Relaxed structures: Fm-3m LiBr(110) on I-42d ZnSiAs2(110)

2 cells of LiBr(110) on 1 of ZnSiAs2(110), with [1-12] along [1-11]; the film is strained by +2.8% and +0.2% in the plane and −0.5% along its normal. The learned potential PET-MAD placed the film on the substrate, for up to three pairs of terminations. DFT then relaxed up to 6 Å on each side of the interface, with the rest of the substrate held and the rest of the film rigid, and the same atoms of each slab alone.

The interface (24 As, 20 Br, 20 Li, 12 Si and 12 Zn atoms), relaxed in r2SCAN+rVV10:
88
Lattice="6.734 0 0 -2.0907 6.4012 0 0 0 56" pbc="T T F"
As 1.37 3.942 7.302
As 5.725 0.596 7.607
Zn -0.705 3.013 8.101
Si 1.563 6.024 8.124
Zn 2.264 3.272 9.545
As 2.271 0.794 9.597
Si -2.055 6.389 9.633
As 4.592 4.024 9.739
As 5.685 0.818 11.591
Zn 3.385 0.008 11.656
Si 5.686 3.183 11.653
As 1.19 3.961 11.669
Zn 0 0 13.615
Si 2.322 3.201 13.615
As 4.556 3.96 13.565
As 2.293 0.841 13.665
As 1.248 4.041 15.542
Si 3.367 0 15.592
As 5.602 0.76 15.642
Zn -1.045 3.201 15.592
As 2.235 0.76 17.519
Si 0 0 17.569
Zn 2.322 3.201 17.569
As 4.615 4.041 17.619
Zn 3.367 0 19.546
As 5.66 0.841 19.496
Si -1.045 3.201 19.546
As 1.189 3.96 19.596
Zn 0 0 21.523
Si 2.322 3.201 21.523
As 4.556 3.96 21.473
As 2.293 0.841 21.573
Si 3.367 0 23.5
Zn -1.045 3.201 23.5
As 1.248 4.041 23.45
As 5.602 0.76 23.55
As 2.236 0.763 25.426
Zn 2.323 3.207 25.477
As 4.619 4.032 25.529
Si -2.085 6.394 25.464
As 5.652 0.833 27.377
Zn 3.336 0.059 27.497
Si 5.682 3.195 27.473
As 1.162 4.014 27.485
Si 2.41 3.04 29.199
Zn -1.821 6.335 29.152
As 4.619 3.873 29.463
As 2.492 0.796 29.632
Br 1.538 3.919 31.365
Li 4.035 2.042 31.545
Br 6.044 0.573 31.65
Li -0.556 5.577 31.68
Li 0.476 2.18 33.399
Br 5.037 3.82 33.427
Br 2.711 0.65 33.5
Li 2.882 5.453 33.471
Br 1.666 3.843 35.289
Br 6.082 0.638 35.381
Li 3.88 2.253 35.379
Li -0.538 5.439 35.382
Br 2.714 0.643 37.266
Li 0.508 2.243 37.266
Br 5.036 3.844 37.266
Li 2.83 5.444 37.266
Br 6.081 0.643 39.18
Li 3.875 2.243 39.18
Br 1.669 3.844 39.18
Li -0.537 5.444 39.18
Br 2.714 0.643 41.094
Li 0.508 2.243 41.094
Br 5.036 3.844 41.094
Li 2.83 5.444 41.094
Br 6.081 0.643 43.008
Li 3.875 2.243 43.008
Br 1.669 3.844 43.008
Li -0.537 5.444 43.008
Li 0.509 2.253 44.806
Li 2.831 5.454 44.806
Br 2.715 0.641 44.895
Br 5.036 3.841 44.895
Br 6.089 0.649 46.785
Br 1.677 3.85 46.785
Li 3.887 2.261 47.026
Li -0.525 5.462 47.026
Li 0.509 2.257 48.362
Li 2.83 5.458 48.362
Br 2.722 0.657 48.751
Br 5.044 3.857 48.751

The strained slab of Fm-3m LiBr(110) alone (20 Br and 20 Li atoms), relaxed in r2SCAN+rVV10:
40
Lattice="6.734 0 0 -2.0907 6.4012 0 0 0 30.24" pbc="T T F"
Br 6.088 0.661 6.508
Br 1.676 3.862 6.508
Li 3.877 2.265 6.893
Li -0.535 5.466 6.893
Li 0.509 2.27 8.237
Li 2.831 5.471 8.237
Br 2.715 0.664 8.476
Br 5.037 3.865 8.476
Br 6.08 0.661 10.358
Li 3.875 2.268 10.441
Br 1.667 3.862 10.358
Li -0.537 5.469 10.441
Br 2.714 0.66 12.248
Li 0.508 2.261 12.248
Br 5.036 3.861 12.248
Li 2.83 5.461 12.248
Br 6.081 0.66 14.162
Li 3.875 2.261 14.162
Br 1.669 3.861 14.162
Li -0.537 5.461 14.162
Br 2.714 0.66 16.075
Li 0.508 2.261 16.075
Br 5.036 3.861 16.075
Li 2.83 5.461 16.075
Br 6.081 0.66 17.989
Li 3.875 2.261 17.989
Br 1.669 3.861 17.989
Li -0.537 5.461 17.989
Li 0.509 2.27 19.788
Li 2.831 5.471 19.788
Br 2.715 0.658 19.876
Br 5.036 3.859 19.876
Br 6.089 0.667 21.767
Br 1.677 3.867 21.767
Li 3.887 2.279 22.008
Li -0.525 5.479 22.008
Li 0.509 2.275 23.344
Li 2.83 5.475 23.344
Br 2.722 0.674 23.732
Br 5.044 3.875 23.732
